Relaxed surfaces of NbAu7CuIn (Cm)

Miller indices refer to the conventional cell with roughly a = 9.2 Å, b = 4.1 Å, c = 9.2 Å, beta = 90.0°. A slab's termination, or an adsorbate's site, needn't be the most stable one. Unless it was free, the lattice is the bulk crystal's, which may come from another functional.

A (001) slab (14 Au, 2 Cu, 2 In and 2 Nb atoms), relaxed in RPBE with the first 12 atoms held:
20
Lattice="4.0894 0 0 0 9.3099 0 0 0 23.1696" pbc="T T F"
Au 2.045 3.939 6.339
Au 0 8.594 6.339
Au 2.045 1.009 7.109
Au 0 5.664 7.109
Au 0 2.838 8.027
Au 2.045 7.493 8.027
Nb 0 0.129 8.987
Nb 2.045 4.784 8.987
Au 2.045 2.007 9.93
Au 0 6.662 9.93
Au 0 3.862 10.879
Au 2.045 8.517 10.879
Au 0 0.974 11.861
Au 2.045 5.629 11.861
Cu 2.045 2.974 12.511
Cu 0 7.629 12.511
Au 0 2.617 14.204
Au 2.045 7.272 14.204
In 2.045 0.648 14.283
In 0 5.303 14.283

A (001) slab (14 Au, 2 Cu, 2 In and 2 Nb atoms), relaxed in RPBE with the first 12 atoms held:
20
Lattice="4.0894 0 0 0 9.3099 0 0 0 23.1696" pbc="T T F"
In 2.045 0.626 6.466
Au 0 2.591 6.469
In 0 5.281 6.466
Au 2.045 7.246 6.469
Cu 2.045 3.045 8.139
Cu 0 7.699 8.139
Au 0 1.026 8.867
Au 2.045 5.681 8.867
Au 0 3.862 9.791
Au 2.045 8.517 9.791
Au 2.045 2.007 10.739
Au 0 6.662 10.739
Nb 0 0.107 11.678
Nb 2.045 4.762 11.678
Au 0 2.817 12.646
Au 2.045 7.472 12.646
Au 2.045 0.989 13.557
Au 0 5.644 13.557
Au 2.045 3.922 14.327
Au 0 8.577 14.327

A (001) slab with H added as an adsorbate (28 Au, 4 Cu, 1 H, 4 In and 4 Nb atoms), relaxed in RPBE with the first 24 atoms held:
41
Lattice="8.1788 0 0 0 9.3099 0 0 0 23.1696" pbc="T T F"
Au 2.045 3.939 6.339
Au 6.134 3.939 6.339
Au 0 8.594 6.339
Au 4.089 8.594 6.339
Au 2.045 1.009 7.109
Au 6.134 1.009 7.109
Au 0 5.664 7.109
Au 4.089 5.664 7.109
Au 0 2.838 8.027
Au 4.089 2.838 8.027
Au 2.045 7.493 8.027
Au 6.134 7.493 8.027
Nb 0 0.129 8.987
Nb 4.089 0.129 8.987
Nb 2.045 4.784 8.987
Nb 6.134 4.784 8.987
Au 2.045 2.007 9.93
Au 6.134 2.007 9.93
Au 0 6.662 9.93
Au 4.089 6.662 9.93
Au 0 3.862 10.879
Au 4.089 3.862 10.879
Au 2.045 8.517 10.879
Au 6.134 8.517 10.879
Au 4.124 0.964 11.831
Au 8.144 0.964 11.831
Au 6.134 5.617 11.81
Au 2.045 5.704 11.964
Cu 2.045 3.021 12.498
Cu 6.134 2.964 12.585
Cu 0.111 7.626 12.558
Cu 3.979 7.626 12.558
In 2.045 0.383 13.942
In 4.134 5.177 14.142
In 8.134 5.177 14.142
Au 6.134 7.252 14.109
Au 0.076 2.477 14.229
Au 4.013 2.477 14.229
In 6.134 0.613 14.399
Au 2.045 7.018 14.552
H 2.045 7.307 16.152

A (001) slab with H added as an adsorbate (28 Au, 4 Cu, 1 H, 4 In and 4 Nb atoms), relaxed in RPBE with the first 24 atoms held:
41
Lattice="8.1788 0 0 0 9.3099 0 0 0 23.1696" pbc="T T F"
In 2.045 0.626 6.466
In 6.134 0.626 6.466
Au 0 2.591 6.469
Au 4.089 2.591 6.469
In 0 5.281 6.466
In 4.089 5.281 6.466
Au 2.045 7.246 6.469
Au 6.134 7.246 6.469
Cu 2.045 3.045 8.139
Cu 6.134 3.045 8.139
Cu 0 7.699 8.139
Cu 4.089 7.699 8.139
Au 0 1.026 8.867
Au 4.089 1.026 8.867
Au 2.045 5.681 8.867
Au 6.134 5.681 8.867
Au 0 3.862 9.791
Au 4.089 3.862 9.791
Au 2.045 8.517 9.791
Au 6.134 8.517 9.791
Au 2.045 2.007 10.739
Au 6.134 2.007 10.739
Au 0 6.662 10.739
Au 4.089 6.662 10.739
Nb 0 0.125 11.674
Nb 4.089 0.102 11.694
Nb 2.016 4.765 11.664
Nb 6.163 4.765 11.664
Au 4.089 2.793 12.644
Au 0 2.85 12.65
Au 2.044 7.501 12.624
Au 6.134 7.501 12.624
Au 4.089 5.646 13.511
Au 1.982 0.972 13.557
Au 6.196 0.972 13.557
Au 0 5.697 13.677
Au 2.064 3.91 14.306
Au 6.115 3.91 14.306
Au 4.089 8.604 14.324
Au 0 8.501 14.471
H 0 6.854 15.142

A (001) slab (28 Au, 4 Cu, 4 In and 4 Nb atoms), relaxed in RPBE with the first 24 atoms held:
40
Lattice="8.1788 0 0 0 9.3099 0 0 0 23.1696" pbc="T T F"
Au 2.045 3.939 6.339
Au 6.134 3.939 6.339
Au 0 8.594 6.339
Au 4.089 8.594 6.339
Au 2.045 1.009 7.109
Au 6.134 1.009 7.109
Au 0 5.664 7.109
Au 4.089 5.664 7.109
Au 0 2.838 8.027
Au 4.089 2.838 8.027
Au 2.045 7.493 8.027
Au 6.134 7.493 8.027
Nb 0 0.129 8.987
Nb 4.089 0.129 8.987
Nb 2.045 4.784 8.987
Nb 6.134 4.784 8.987
Au 2.045 2.007 9.93
Au 6.134 2.007 9.93
Au 0 6.662 9.93
Au 4.089 6.662 9.93
Au 0 3.862 10.879
Au 4.089 3.862 10.879
Au 2.045 8.517 10.879
Au 6.134 8.517 10.879
Au 0.001 0.981 11.847
Au 4.089 0.981 11.847
Au 2.045 5.634 11.846
Au 6.134 5.636 11.848
Cu 2.045 2.989 12.53
Cu 6.134 2.988 12.525
Cu 4.093 7.644 12.526
Cu 8.176 7.644 12.526
In 2.045 0.606 14.236
In 6.134 0.601 14.238
Au 4.093 2.571 14.224
Au 8.175 2.571 14.224
In 0 5.258 14.236
In 4.09 5.258 14.236
Au 2.045 7.227 14.216
Au 6.134 7.223 14.227
